Relaxed structures from a DFT study of the 180° domain wall on (11-20) in wurtzite Zn0.750Mg0.250O

They can include metastable forms and reference structures, such as a clean host or a free molecule. Learned potentials proposed many of the starting structures, and made any amorphous part.

The alloy with the wall at one place (30 Mg, 120 O and 90 Zn atoms), relaxed in r2SCAN+rVV10:
240
Lattice="10.336 0 0.0042 0 11.2073 0.0007 0.0077 2.8031 24.4096" pbc="T T T"
O 7.9 3.073 0.849
O 2.792 3.096 0.874
Mg 4.79 3.107 0.864
Zn 9.934 3.102 0.871
O 0.177 4.946 0.853
Zn 2.205 4.935 0.876
Zn 7.379 4.944 0.856
O 5.341 4.958 0.855
O 2.76 8.698 0.866
Zn 4.796 8.721 0.879
O 7.916 8.686 0.85
Zn 9.947 8.695 0.867
Zn 2.174 10.54 0.888
Mg 7.385 10.54 0.851
O 0.141 10.563 0.855
O 5.38 10.565 0.87
Mg 7.34 7.751 2.448
O 2.796 0.286 2.468
Zn 9.904 0.295 2.488
Zn 2.164 2.147 2.459
O 5.352 2.135 2.458
Zn 7.328 2.137 2.478
O 0.193 2.153 2.463
O 2.772 5.889 2.48
Zn 4.751 5.893 2.459
O 7.943 5.89 2.466
Zn 9.917 5.887 2.455
O 0.179 7.76 2.475
Zn 2.16 7.753 2.462
O 5.375 7.757 2.477
Mg 4.761 11.48 2.471
O 7.931 11.479 2.472
O 2.776 3.086 4.081
Zn 4.757 3.091 4.064
O 7.95 3.079 4.083
Zn 9.921 3.079 4.094
Zn 2.149 4.949 4.102
O 5.389 4.949 4.072
Mg 7.354 4.936 4.067
O 0.171 4.96 4.093
O 2.748 8.683 4.098
Zn 4.731 8.684 4.091
O 7.958 8.673 4.071
Mg 9.921 8.691 4.102
O 5.353 10.549 4.088
Zn 7.329 10.536 4.098
O 0.188 10.553 4.087
Zn 2.164 10.568 4.082
Zn 2.18 2.149 5.698
Zn 7.337 2.146 5.697
O 0.202 2.15 5.703
O 5.36 2.157 5.695
O 2.797 5.884 5.702
Mg 4.764 5.857 5.679
O 7.917 5.884 5.691
Zn 9.895 5.902 5.726
Mg 2.17 7.736 5.72
O 5.326 7.738 5.712
O 0.206 7.757 5.699
Zn 7.309 7.766 5.685
O 2.772 11.484 5.713
Zn 4.75 11.498 5.698
O 7.949 11.488 5.7
Zn 9.924 11.492 5.711
O 2.778 3.083 7.322
Zn 4.757 3.09 7.319
O 7.95 3.08 7.317
Zn 9.928 3.079 7.325
Zn 7.331 4.946 7.325
O 0.19 4.955 7.325
Zn 2.17 4.958 7.319
O 5.354 4.959 7.316
O 2.793 8.693 7.312
Mg 4.761 8.691 7.33
O 7.921 8.689 7.315
Zn 9.898 8.689 7.31
O 0.209 10.549 7.319
Mg 2.174 10.549 7.329
O 5.347 10.557 7.318
Zn 7.324 10.567 7.313
Zn 2.17 2.139 8.938
O 0.191 2.154 8.946
O 5.359 2.158 8.942
Zn 7.33 2.154 8.937
O 2.796 5.884 8.942
Mg 4.764 5.885 8.936
O 7.926 5.885 8.948
Zn 2.161 7.747 8.914
O 5.385 7.74 8.92
O 0.176 7.753 8.932
Mg 7.35 7.759 8.939
O 2.774 11.483 8.939
Zn 4.753 11.498 8.938
O 7.947 11.493 8.929
Zn 9.921 11.493 8.927
Zn 9.903 5.875 8.956
O 2.776 8.682 10.547
Zn 4.759 8.674 10.534
O 5.364 10.543 10.542
Zn 7.341 10.541 10.539
O 2.757 3.097 10.554
Zn 4.739 3.08 10.574
O 7.968 3.083 10.551
Mg 9.927 3.082 10.569
O 0.213 4.936 10.552
Zn 7.322 4.934 10.576
Mg 2.173 4.965 10.555
O 5.343 4.951 10.556
O 7.947 8.677 10.555
Zn 9.919 8.702 10.56
O 0.195 10.566 10.558
Zn 2.171 10.554 10.567
Zn 2.21 2.109 12.148
Zn 7.354 2.139 12.136
Zn 9.958 5.897 12.143
Mg 4.8 11.492 12.144
O 0.181 2.141 12.165
O 5.326 2.141 12.167
O 2.755 5.897 12.158
Zn 4.789 5.918 12.167
O 7.931 5.885 12.166
Zn 2.202 7.746 12.159
Mg 7.378 7.743 12.172
O 0.16 7.76 12.17
O 5.379 7.758 12.151
O 2.808 11.479 12.162
O 7.887 11.486 12.161
Zn 9.937 11.502 12.169
Zn 0.249 3.099 13.884
O 2.289 3.08 13.864
Mg 5.394 3.099 13.866
O 7.389 3.08 13.873
O 4.835 4.948 13.867
Zn 7.986 4.918 13.879
O 10.02 4.948 13.87
Zn 2.804 4.952 13.878
Zn 0.217 8.715 13.89
O 2.254 8.698 13.877
Zn 5.415 8.697 13.888
O 7.445 8.681 13.879
Zn 2.852 10.538 13.892
Mg 7.964 10.541 13.871
O 4.893 10.561 13.868
O 9.964 10.561 13.892
Zn 2.863 2.133 15.48
O 4.832 2.144 15.474
O 9.997 2.149 15.481
Zn 8.019 2.152 15.47
Zn 0.265 5.907 15.465
O 2.24 5.898 15.483
Zn 5.432 5.869 15.467
O 7.41 5.877 15.479
Mg 8.006 7.734 15.475
Zn 2.864 7.765 15.483
O 4.842 7.751 15.493
O 9.972 7.762 15.497
Mg 0.262 11.497 15.475
O 2.227 11.483 15.475
Zn 5.46 11.495 15.494
O 7.436 11.484 15.495
Zn 0.261 3.097 17.09
O 2.237 3.077 17.088
Zn 5.436 3.076 17.093
O 7.414 3.081 17.099
Zn 2.856 4.937 17.087
O 4.83 4.946 17.096
Zn 8.025 4.948 17.101
O 10 4.964 17.098
Mg 0.269 8.699 17.093
O 2.234 8.688 17.102
Zn 5.466 8.673 17.128
O 7.446 8.689 17.098
Zn 2.873 10.55 17.086
O 4.852 10.55 17.11
Mg 8.011 10.567 17.127
O 9.979 10.554 17.085
Zn 2.849 2.148 18.705
O 4.826 2.157 18.72
Zn 8.016 2.154 18.725
O 9.995 2.154 18.714
Zn 0.288 5.878 18.718
O 2.266 5.885 18.709
Mg 5.437 5.881 18.701
O 7.404 5.892 18.711
O 4.823 7.743 18.729
Mg 2.858 7.751 18.703
Zn 8.049 7.752 18.729
O 10.029 7.756 18.717
Zn 0.271 11.49 18.685
O 2.249 11.486 18.705
Zn 5.436 11.496 18.745
O 7.414 11.493 18.735
Zn 0.273 3.085 20.325
O 2.247 3.08 20.333
Zn 5.428 3.104 20.338
O 7.411 3.098 20.332
Zn 2.871 4.94 20.324
O 4.844 4.977 20.334
Zn 8.033 4.964 20.327
O 10.006 4.955 20.341
Zn 0.296 8.684 20.338
O 2.275 8.695 20.319
Mg 5.442 8.709 20.32
O 7.412 8.699 20.331
Mg 2.841 10.569 20.328
O 4.806 10.557 20.346
O 10.03 10.563 20.337
Zn 8.05 10.567 20.351
O 2.268 5.893 21.949
O 7.391 5.895 21.937
O 4.847 7.764 21.937
Mg 5.437 11.51 21.932
Zn 8.023 13.358 21.947
Zn 0.292 5.893 21.952
Mg 5.423 5.895 21.97
Zn 2.87 7.77 21.952
Zn 8.027 7.751 21.953
O 10.005 7.752 21.952
Zn 0.295 11.503 21.964
O 2.268 11.496 21.953
O 7.401 11.495 21.957
Zn 2.866 13.368 21.959
O 4.837 13.365 21.957
O 10.001 13.361 21.953
Zn 0.248 3.114 23.541
O 7.412 3.089 23.548
Zn 7.991 4.932 23.521
Zn 0.246 8.71 23.545
O 2.281 3.094 23.576
Mg 5.407 3.107 23.559
Zn 2.838 4.951 23.56
O 4.867 4.958 23.571
O 10.018 4.96 23.558
O 2.274 8.698 23.564
Zn 5.401 8.714 23.552
O 7.443 8.698 23.552
Zn 2.841 10.548 23.562
Mg 8.007 10.548 23.552
O 4.878 10.582 23.558
O 10.002 10.554 23.55

The alloy with the wall at one place (30 Mg, 120 O and 90 Zn atoms), relaxed in r2SCAN+rVV10:
240
Lattice="10.336 0 0.0045 0 11.2073 0.0003 0.0086 2.8023 24.4095" pbc="T T T"
Mg 4.783 3.096 0.85
O 7.888 3.061 0.845
O 0.163 4.942 0.843
O 5.339 4.946 0.85
O 2.788 3.095 0.853
Zn 9.927 3.094 0.864
Zn 2.192 4.938 0.866
Zn 7.373 4.928 0.851
O 2.76 8.684 0.856
Zn 4.788 8.712 0.882
O 7.895 8.688 0.86
Zn 9.931 8.697 0.861
Zn 2.18 10.525 0.867
Mg 7.361 10.546 0.859
O 0.144 10.557 0.855
O 5.357 10.561 0.855
Zn 2.158 2.167 2.446
Zn 4.745 5.89 2.443
O 2.747 0.284 2.465
Mg 9.922 0.301 2.47
O 5.349 2.133 2.451
Zn 7.325 2.113 2.467
O 0.187 2.156 2.459
O 2.766 5.888 2.469
O 7.944 5.883 2.454
Zn 9.918 5.876 2.456
Zn 2.146 7.749 2.454
Mg 7.338 7.741 2.463
O 0.167 7.755 2.469
O 5.371 7.751 2.475
Zn 4.726 11.476 2.463
O 7.96 11.469 2.469
O 2.773 3.082 4.075
Zn 4.753 3.073 4.065
O 7.945 3.07 4.075
Zn 9.92 3.094 4.085
Zn 2.162 4.95 4.097
O 5.357 4.941 4.062
Zn 7.33 4.93 4.056
O 0.187 4.962 4.087
O 2.735 8.68 4.09
Zn 4.715 8.69 4.077
O 7.949 8.693 4.067
Mg 9.914 8.679 4.105
O 5.363 10.549 4.08
O 0.158 10.551 4.075
Zn 2.139 10.559 4.09
Mg 7.331 10.555 4.087
Zn 2.171 2.148 5.692
O 0.193 2.151 5.696
O 5.356 2.153 5.695
Zn 7.333 2.151 5.702
O 2.8 5.886 5.697
Mg 4.767 5.861 5.676
O 7.918 5.888 5.683
Zn 9.895 5.896 5.711
Mg 2.166 7.735 5.719
O 5.325 7.741 5.695
O 0.2 7.753 5.703
Zn 7.305 7.767 5.669
O 2.76 11.481 5.707
Zn 4.737 11.492 5.687
O 7.936 11.491 5.695
Zn 9.913 11.491 5.712
O 2.774 3.078 7.317
Zn 4.758 3.093 7.318
O 7.95 3.092 7.309
Zn 9.923 3.091 7.315
Zn 2.168 4.948 7.305
O 0.191 4.959 7.315
O 5.348 4.967 7.316
Zn 7.32 4.951 7.308
O 2.796 8.698 7.301
Mg 4.766 8.697 7.309
O 7.911 8.692 7.308
Zn 9.888 8.687 7.314
O 0.198 10.551 7.319
Mg 2.162 10.55 7.328
O 5.333 10.565 7.319
Zn 7.312 10.577 7.31
Zn 2.165 2.142 8.946
O 0.191 2.151 8.933
O 5.356 2.156 8.936
Zn 7.33 2.162 8.922
O 2.8 5.889 8.92
O 7.938 5.891 8.927
Zn 9.913 5.891 8.941
O 0.198 7.753 8.921
Zn 2.178 7.754 8.915
O 5.351 7.756 8.923
O 2.795 11.489 8.927
Mg 4.76 11.51 8.936
O 7.924 11.494 8.937
Zn 9.895 11.496 8.925
Mg 4.769 5.89 8.95
Zn 7.327 7.76 8.951
O 2.799 3.088 10.532
Mg 4.798 3.109 10.538
O 7.899 3.085 10.549
Zn 9.939 3.103 10.533
O 0.178 4.949 10.538
Zn 2.203 4.932 10.509
Zn 7.363 4.944 10.533
O 5.332 4.961 10.55
O 2.749 8.7 10.53
Zn 4.791 8.722 10.53
O 7.94 8.687 10.547
Zn 9.97 8.695 10.532
O 0.15 10.567 10.542
Zn 2.189 10.553 10.522
O 5.38 10.563 10.52
Mg 7.376 10.538 10.551
Zn 2.836 2.128 12.248
O 4.879 2.159 12.249
O 2.277 5.885 12.236
O 4.832 7.758 12.237
O 2.252 11.494 12.248
O 7.448 11.493 12.247
Mg 7.987 2.138 12.261
O 9.981 2.154 12.259
Zn 0.242 5.901 12.259
Mg 5.402 5.91 12.252
O 7.401 5.887 12.266
Zn 7.989 7.727 12.261
Zn 2.802 7.753 12.25
O 10.024 7.751 12.255
Zn 0.221 11.509 12.271
Zn 5.413 11.505 12.251
Zn 0.282 3.091 13.848
O 4.832 4.939 13.846
Zn 5.438 8.683 13.833
Mg 8 10.543 13.838
O 2.259 3.079 13.853
Mg 5.422 3.077 13.88
O 7.384 3.078 13.859
Zn 8.016 4.931 13.862
Zn 2.862 4.952 13.851
O 9.994 4.95 13.86
Zn 0.272 8.704 13.854
O 2.246 8.699 13.86
O 7.417 8.682 13.866
Zn 2.868 10.568 13.856
O 4.845 10.562 13.866
O 9.967 10.559 13.871
Zn 2.854 2.134 15.481
O 4.829 2.141 15.488
O 9.998 2.148 15.468
Zn 8.02 2.158 15.474
Zn 0.272 5.898 15.471
O 2.243 5.883 15.467
Zn 5.434 5.873 15.461
O 7.413 5.885 15.475
Zn 2.871 7.741 15.463
Mg 8.017 7.743 15.477
O 4.848 7.752 15.47
O 9.982 7.757 15.475
Mg 0.262 11.493 15.465
O 2.225 11.48 15.478
Zn 5.456 11.483 15.51
O 7.438 11.478 15.474
Zn 0.267 3.094 17.071
O 2.242 3.081 17.092
Zn 5.431 3.082 17.11
O 7.41 3.079 17.098
Zn 2.848 4.948 17.086
Zn 8.013 4.947 17.088
O 4.824 4.952 17.09
O 9.991 4.958 17.091
Zn 0.288 8.67 17.088
O 2.267 8.682 17.085
Mg 5.436 8.685 17.088
O 7.403 8.682 17.084
Mg 2.853 10.55 17.08
O 4.817 10.543 17.107
Zn 8.042 10.548 17.108
O 10.027 10.551 17.092
O 4.799 2.147 18.712
Mg 2.834 2.168 18.718
Zn 0.267 5.878 18.71
O 2.245 5.875 18.715
Zn 5.429 5.891 18.709
O 7.409 5.891 18.703
Zn 2.864 7.739 18.704
O 4.841 7.763 18.71
Zn 8.024 7.765 18.715
O 10.004 7.753 18.716
Zn 0.303 11.472 18.718
O 2.281 11.496 18.7
Mg 5.436 11.507 18.697
O 7.402 11.483 18.713
Zn 8.042 13.339 18.7
O 10.02 13.348 18.705
Zn 0.263 3.09 20.324
O 2.238 3.087 20.332
Zn 5.439 3.085 20.311
O 7.416 3.074 20.313
Zn 8.02 4.942 20.305
O 4.831 4.957 20.334
O 9.994 4.954 20.336
Zn 0.297 8.699 20.32
O 2.275 8.678 20.337
Mg 5.438 8.665 20.342
O 7.404 8.698 20.328
O 4.863 10.54 20.308
Zn 2.881 10.552 20.317
Mg 8.029 10.558 20.319
O 9.993 10.555 20.33
Zn 2.854 4.951 20.35
O 7.43 5.889 21.931
O 4.807 7.748 21.947
O 10.022 7.745 21.941
Zn 8.04 7.76 21.939
Zn 0.281 11.485 21.947
O 2.254 11.479 21.943
Zn 5.445 11.494 21.927
O 7.424 11.479 21.937
Zn 2.854 13.35 21.939
Zn 8.015 13.349 21.945
O 4.826 13.353 21.932
O 9.997 13.352 21.947
Mg 0.254 5.875 21.952
O 2.215 5.895 21.953
Zn 5.449 5.891 21.964
Mg 2.849 7.742 21.965
Zn 0.245 3.093 23.542
Mg 5.394 3.09 23.536
O 7.394 3.072 23.543
Zn 2.829 4.942 23.535
Zn 7.982 4.909 23.529
Zn 0.232 8.72 23.541
Zn 5.411 8.692 23.543
O 7.443 8.689 23.547
Zn 2.841 10.534 23.548
O 9.977 10.557 23.546
O 2.287 3.079 23.562
O 4.859 4.944 23.556
O 10.009 4.94 23.557
O 2.262 8.693 23.556
O 4.88 10.563 23.56
Mg 7.977 10.552 23.562

The alloy with the wall at one place (30 Mg, 120 O and 90 Zn atoms), relaxed in r2SCAN+rVV10:
240
Lattice="10.336 0 0 0 11.2073 0 0.0194 2.803 24.4094" pbc="T T T"
Mg 4.782 3.096 0.849
O 7.887 3.061 0.846
O 0.162 4.942 0.844
O 5.338 4.946 0.85
O 2.786 3.096 0.853
Zn 9.926 3.094 0.861
Zn 2.191 4.939 0.866
Zn 7.372 4.928 0.852
O 2.758 8.684 0.857
Zn 4.787 8.712 0.883
O 7.894 8.689 0.861
Zn 9.931 8.697 0.857
Zn 2.179 10.525 0.868
Mg 7.361 10.546 0.859
O 0.143 10.557 0.857
O 5.356 10.56 0.855
O 5.349 2.133 2.449
Zn 2.156 2.167 2.445
Zn 4.744 5.89 2.442
O 2.745 0.284 2.465
Mg 9.921 0.301 2.466
Zn 7.324 2.113 2.469
O 0.185 2.156 2.46
O 2.765 5.888 2.469
O 7.943 5.883 2.454
Zn 9.917 5.876 2.452
Zn 2.145 7.749 2.454
Mg 7.337 7.741 2.463
O 0.165 7.756 2.47
O 5.37 7.751 2.476
Zn 4.725 11.476 2.462
O 7.96 11.469 2.469
O 2.773 3.082 4.073
Zn 4.753 3.073 4.063
O 7.944 3.07 4.077
Zn 9.919 3.095 4.083
Zn 2.163 4.95 4.098
O 5.357 4.942 4.061
Zn 7.33 4.93 4.057
O 0.186 4.962 4.088
O 2.735 8.68 4.09
Zn 4.715 8.69 4.078
O 7.949 8.693 4.068
Mg 9.913 8.679 4.102
O 5.362 10.549 4.078
O 0.158 10.551 4.078
Zn 2.139 10.559 4.091
Mg 7.33 10.555 4.087
Zn 2.169 2.144 5.685
Zn 7.332 2.149 5.703
O 0.191 2.153 5.698
O 5.356 2.151 5.69
O 2.8 5.886 5.697
Mg 4.767 5.861 5.675
O 7.918 5.887 5.684
Zn 9.895 5.898 5.705
Mg 2.166 7.734 5.717
O 5.324 7.741 5.697
O 0.202 7.755 5.705
Zn 7.303 7.764 5.667
O 2.757 11.478 5.71
Zn 4.734 11.491 5.684
O 7.938 11.49 5.693
Zn 9.913 11.493 5.708
O 2.775 3.083 7.306
Zn 4.759 3.097 7.315
O 7.955 3.092 7.311
Zn 9.929 3.09 7.323
Zn 2.17 4.95 7.311
Zn 7.324 4.949 7.313
O 0.194 4.957 7.314
O 5.353 4.965 7.311
O 2.796 8.699 7.301
Mg 4.766 8.695 7.317
O 7.918 8.693 7.304
Zn 9.894 8.686 7.317
Mg 2.162 10.548 7.337
O 0.198 10.552 7.325
O 5.338 10.557 7.309
Zn 7.314 10.573 7.309
O 0.181 2.143 8.928
Zn 2.211 2.119 8.907
O 5.332 2.167 8.922
Zn 7.364 2.163 8.914
O 2.787 5.894 8.91
Mg 4.789 5.894 8.935
O 7.916 5.878 8.928
Zn 9.953 5.905 8.917
Zn 2.21 7.743 8.897
Zn 7.367 7.736 8.92
O 0.176 7.756 8.921
O 5.336 7.75 8.916
O 2.805 11.489 8.912
Mg 4.799 11.525 8.909
O 7.879 11.499 8.931
Zn 9.919 11.51 8.907
O 2.284 3.082 10.625
Mg 5.39 3.109 10.625
Zn 2.819 4.946 10.636
O 10.011 4.946 10.632
O 4.849 4.96 10.642
Zn 0.223 8.717 10.638
O 2.253 8.705 10.62
Zn 5.392 8.696 10.635
O 7.429 8.682 10.635
Zn 2.845 10.549 10.639
Mg 7.962 10.538 10.636
O 4.889 10.569 10.62
O 9.96 10.557 10.631
Zn 0.251 3.098 10.65
O 7.391 3.087 10.651
Zn 7.981 4.928 10.654
Zn 2.873 2.137 12.235
O 9.983 2.148 12.24
O 4.846 2.162 12.247
Mg 8.018 2.152 12.238
Zn 0.271 5.893 12.234
O 2.247 5.895 12.241
Mg 5.418 5.896 12.241
Zn 8.014 7.737 12.237
Zn 2.842 7.772 12.23
O 4.815 7.753 12.239
O 9.995 7.755 12.24
Zn 0.266 11.482 12.231
O 2.243 11.485 12.238
Zn 5.451 11.501 12.244
O 7.427 11.498 12.242
O 7.385 5.88 12.252
O 4.833 4.941 13.849
Zn 5.443 8.685 13.845
Mg 7.999 10.547 13.845
Zn 0.282 3.088 13.852
O 2.259 3.078 13.855
Mg 5.42 3.075 13.886
O 7.387 3.072 13.852
Zn 8.017 4.931 13.865
Zn 2.862 4.952 13.86
O 9.995 4.952 13.851
Zn 0.269 8.704 13.857
O 2.244 8.699 13.858
O 7.419 8.682 13.864
Zn 2.87 10.568 13.867
O 4.847 10.564 13.871
O 9.97 10.563 13.856
Zn 2.851 2.138 15.482
O 4.828 2.141 15.492
O 9.996 2.148 15.463
Zn 8.018 2.16 15.473
Zn 0.269 5.895 15.466
O 2.241 5.885 15.471
Zn 5.432 5.873 15.464
O 7.411 5.885 15.473
Zn 2.866 7.744 15.461
Mg 8.016 7.744 15.475
O 4.845 7.752 15.473
O 9.981 7.757 15.469
Mg 0.259 11.492 15.458
O 2.223 11.483 15.479
Zn 5.453 11.483 15.515
O 7.436 11.48 15.477
Zn 0.265 3.095 17.071
O 2.24 3.082 17.095
Zn 5.43 3.083 17.114
O 7.408 3.08 17.098
Zn 2.846 4.949 17.088
Zn 8.012 4.948 17.088
O 4.822 4.953 17.092
O 9.99 4.959 17.086
Zn 0.286 8.67 17.087
O 2.265 8.683 17.085
Mg 5.434 8.685 17.09
O 7.402 8.682 17.083
O 4.814 10.543 17.111
Zn 8.042 10.547 17.11
Mg 2.85 10.551 17.082
O 10.026 10.552 17.085
Mg 2.833 2.169 18.72
Zn 0.265 5.879 18.709
O 2.243 5.876 18.717
Zn 5.427 5.892 18.711
O 7.407 5.892 18.703
Zn 2.862 7.74 18.705
O 4.84 7.763 18.712
Zn 8.022 7.765 18.715
O 10.002 7.754 18.711
Zn 0.301 11.472 18.717
O 2.279 11.497 18.701
Mg 5.434 11.508 18.7
O 7.401 11.483 18.713
Zn 8.04 13.339 18.699
O 10.018 13.349 18.7
O 4.797 13.355 18.714
Zn 0.261 3.09 20.324
O 2.236 3.088 20.334
Zn 5.437 3.086 20.313
O 7.415 3.075 20.313
Zn 8.018 4.942 20.305
O 4.829 4.958 20.335
O 9.992 4.954 20.331
Zn 0.295 8.699 20.32
O 2.273 8.679 20.337
Mg 5.436 8.665 20.344
O 7.402 8.699 20.329
O 4.861 10.541 20.31
Zn 2.879 10.553 20.318
Mg 8.027 10.558 20.32
O 9.992 10.556 20.325
Zn 2.852 4.952 20.351
O 7.428 5.889 21.932
O 4.806 7.748 21.948
O 10.02 7.746 21.937
Zn 8.038 7.761 21.939
Zn 0.28 11.485 21.947
O 2.252 11.48 21.944
Zn 5.443 11.494 21.928
O 7.423 11.479 21.938
Zn 2.852 13.35 21.94
O 4.824 13.353 21.933
Zn 8.014 13.35 21.946
O 9.995 13.353 21.943
Mg 0.252 5.876 21.952
O 2.213 5.896 21.953
Zn 5.448 5.891 21.964
Mg 2.847 7.743 21.966
Zn 0.244 3.094 23.543
Mg 5.393 3.09 23.536
O 7.392 3.073 23.543
Zn 2.827 4.943 23.535
Zn 7.981 4.91 23.529
Zn 0.23 8.72 23.541
Zn 5.409 8.693 23.544
O 7.442 8.69 23.548
Zn 2.84 10.535 23.549
O 9.976 10.557 23.542
O 2.286 3.08 23.563
O 4.857 4.944 23.556
O 10.008 4.941 23.553
O 2.26 8.694 23.556
O 4.878 10.563 23.561
Mg 7.976 10.553 23.562

The alloy with the wall at one place (30 Mg, 120 O and 90 Zn atoms), relaxed in r2SCAN+rVV10:
240
Lattice="10.336 0 0 0 11.2073 0 0.0194 2.803 24.4094" pbc="T T T"
O 0.169 4.942 0.849
O 2.794 3.095 0.86
Mg 4.789 3.096 0.856
O 7.894 3.061 0.852
Zn 9.933 3.094 0.866
Zn 2.198 4.938 0.872
O 5.345 4.946 0.855
Zn 7.379 4.928 0.857
O 2.765 8.684 0.862
Zn 4.794 8.712 0.888
O 7.901 8.688 0.867
Zn 9.938 8.696 0.863
Zn 2.186 10.525 0.873
Mg 7.367 10.546 0.865
O 0.15 10.557 0.862
O 5.362 10.56 0.861
Zn 4.751 5.89 2.448
O 2.752 0.284 2.471
Mg 9.928 0.301 2.471
O 5.355 2.132 2.457
Zn 7.331 2.113 2.473
O 0.193 2.156 2.465
Zn 2.164 2.167 2.452
O 2.772 5.887 2.476
O 7.95 5.882 2.459
Zn 9.924 5.876 2.457
Zn 2.152 7.749 2.46
Mg 7.344 7.74 2.469
O 0.173 7.755 2.475
O 5.377 7.75 2.481
Zn 4.732 11.475 2.469
O 7.966 11.469 2.475
O 2.78 3.082 4.082
Zn 4.759 3.072 4.071
O 7.952 3.07 4.08
Zn 9.927 3.094 4.086
Zn 2.169 4.949 4.105
O 5.363 4.941 4.067
Zn 7.336 4.93 4.061
O 0.193 4.961 4.093
O 2.741 8.68 4.096
Zn 4.721 8.689 4.083
O 7.955 8.693 4.073
Mg 9.92 8.679 4.107
O 5.369 10.548 4.085
O 0.164 10.55 4.081
Zn 2.145 10.559 4.096
Mg 7.337 10.555 4.093
Zn 2.178 2.147 5.698
O 0.199 2.151 5.701
O 5.362 2.151 5.701
Zn 7.339 2.15 5.707
O 2.806 5.885 5.705
Mg 4.773 5.86 5.681
O 7.925 5.888 5.687
Zn 9.902 5.896 5.711
Mg 2.172 7.735 5.725
O 5.331 7.74 5.702
O 0.207 7.753 5.709
Zn 7.311 7.766 5.674
O 2.765 11.481 5.714
Zn 4.742 11.491 5.692
O 7.942 11.49 5.7
Zn 9.919 11.49 5.713
O 2.781 3.08 7.322
Zn 4.765 3.091 7.325
O 7.956 3.091 7.314
Zn 9.93 3.088 7.317
O 0.197 4.956 7.32
Zn 2.175 4.951 7.318
O 5.356 4.965 7.319
Zn 7.329 4.951 7.313
O 2.801 8.698 7.308
Mg 4.772 8.696 7.317
O 7.919 8.692 7.312
Zn 9.897 8.684 7.318
O 0.202 10.549 7.325
Mg 2.167 10.551 7.337
O 5.341 10.564 7.324
Zn 7.321 10.577 7.316
Zn 2.171 2.144 8.946
O 0.196 2.151 8.938
O 5.359 2.161 8.947
Zn 7.334 2.163 8.926
O 2.803 5.885 8.935
Mg 4.775 5.885 8.949
O 7.94 5.887 8.934
Zn 9.916 5.891 8.934
O 0.202 7.754 8.93
Zn 2.183 7.753 8.918
O 5.354 7.756 8.93
Zn 7.327 7.756 8.946
O 2.798 11.489 8.934
Mg 4.764 11.509 8.936
O 7.927 11.49 8.945
Zn 9.9 11.495 8.922
Zn 9.913 3.095 10.548
O 2.784 8.697 10.544
O 0.19 10.558 10.547
O 5.391 10.57 10.537
O 2.803 3.091 10.554
Mg 4.772 3.094 10.567
O 7.941 3.088 10.556
O 0.199 4.956 10.553
Zn 2.171 4.956 10.554
O 5.353 4.956 10.564
Zn 7.326 4.951 10.555
Zn 4.767 8.71 10.559
O 7.961 8.69 10.553
Zn 9.935 8.679 10.555
Mg 7.355 10.546 10.568
Zn 2.17 10.564 10.553
Zn 2.188 2.132 12.133
Zn 2.218 7.738 12.145
Zn 4.813 11.523 12.141
Mg 7.391 2.134 12.167
O 0.155 2.153 12.169
O 5.388 2.162 12.159
O 2.802 5.895 12.151
Mg 4.802 5.91 12.171
O 7.913 5.877 12.177
Zn 9.948 5.905 12.153
Zn 7.389 7.745 12.163
O 0.189 7.75 12.165
O 5.352 7.76 12.155
O 2.777 11.496 12.16
O 7.921 11.49 12.16
Zn 9.951 11.493 12.159
Zn 0.246 3.112 13.892
O 2.282 3.078 13.86
Mg 5.406 3.082 13.891
O 7.405 3.075 13.885
Zn 2.825 4.939 13.873
O 4.856 4.935 13.863
Zn 7.983 4.915 13.904
O 10.013 4.955 13.872
Zn 0.24 8.714 13.882
O 2.271 8.698 13.866
Zn 5.404 8.705 13.867
O 7.438 8.686 13.88
Mg 7.981 10.539 13.859
Zn 2.841 10.553 13.883
O 4.879 10.574 13.871
O 9.98 10.553 13.885
Zn 2.858 2.135 15.478
O 4.831 2.14 15.494
O 10.001 2.146 15.478
Zn 8.024 2.154 15.487
Zn 0.275 5.9 15.474
O 2.246 5.884 15.474
Zn 5.435 5.874 15.461
O 7.414 5.891 15.489
Zn 2.87 7.743 15.462
Mg 8.022 7.745 15.475
O 4.846 7.753 15.479
O 9.986 7.756 15.48
Mg 0.267 11.495 15.464
O 2.228 11.481 15.483
Zn 5.457 11.486 15.515
O 7.439 11.482 15.485
Zn 0.274 3.098 17.085
O 2.248 3.08 17.096
Zn 5.436 3.085 17.115
O 7.414 3.082 17.11
Zn 2.855 4.947 17.093
Zn 8.019 4.948 17.1
O 4.83 4.955 17.097
O 9.997 4.96 17.093
Zn 0.293 8.674 17.097
O 2.271 8.681 17.09
Mg 5.442 8.685 17.095
O 7.41 8.682 17.088
Mg 2.858 10.549 17.087
O 4.821 10.543 17.113
Zn 8.049 10.547 17.115
O 10.033 10.555 17.092
Mg 2.841 2.168 18.723
Zn 0.272 5.88 18.717
O 2.25 5.875 18.721
Zn 5.434 5.892 18.715
O 7.414 5.893 18.712
Zn 2.869 7.74 18.709
O 4.847 7.764 18.717
Zn 8.028 7.766 18.72
O 10.009 7.754 18.718
Zn 0.308 11.473 18.724
O 2.286 11.496 18.705
Mg 5.441 11.508 18.702
O 7.408 11.483 18.719
Zn 8.046 13.339 18.708
O 10.025 13.349 18.709
O 4.805 13.355 18.717
Zn 0.269 3.091 20.332
O 2.244 3.087 20.338
Zn 5.444 3.085 20.317
O 7.421 3.075 20.322
Zn 8.025 4.942 20.313
O 4.836 4.958 20.34
O 10 4.955 20.338
Zn 0.303 8.7 20.326
O 2.28 8.678 20.342
Mg 5.443 8.665 20.348
O 7.409 8.699 20.335
O 4.868 10.541 20.314
Zn 2.887 10.553 20.323
Mg 8.034 10.558 20.326
O 9.999 10.555 20.332
Zn 2.859 4.952 20.356
O 7.435 5.89 21.939
O 10.027 7.746 21.943
Zn 8.045 7.761 21.945
O 2.259 11.479 21.949
Zn 5.451 11.494 21.933
O 7.43 11.479 21.943
Zn 2.859 13.35 21.945
O 4.832 13.353 21.938
O 10.003 13.352 21.95
Mg 0.26 5.876 21.958
O 2.221 5.895 21.959
Zn 5.455 5.891 21.97
Mg 2.854 7.743 21.971
O 4.813 7.748 21.953
Zn 0.287 11.485 21.953
Zn 8.021 13.35 21.953
Zn 0.251 3.094 23.549
Mg 5.4 3.09 23.542
O 7.399 3.072 23.55
Zn 2.834 4.943 23.541
Zn 7.988 4.909 23.535
Zn 0.237 8.72 23.547
Zn 5.416 8.692 23.549
O 9.983 10.557 23.548
O 2.293 3.08 23.568
O 4.865 4.944 23.563
O 10.015 4.941 23.559
O 2.268 8.693 23.562
O 7.449 8.69 23.553
Zn 2.847 10.535 23.555
O 4.885 10.563 23.566
Mg 7.983 10.552 23.568
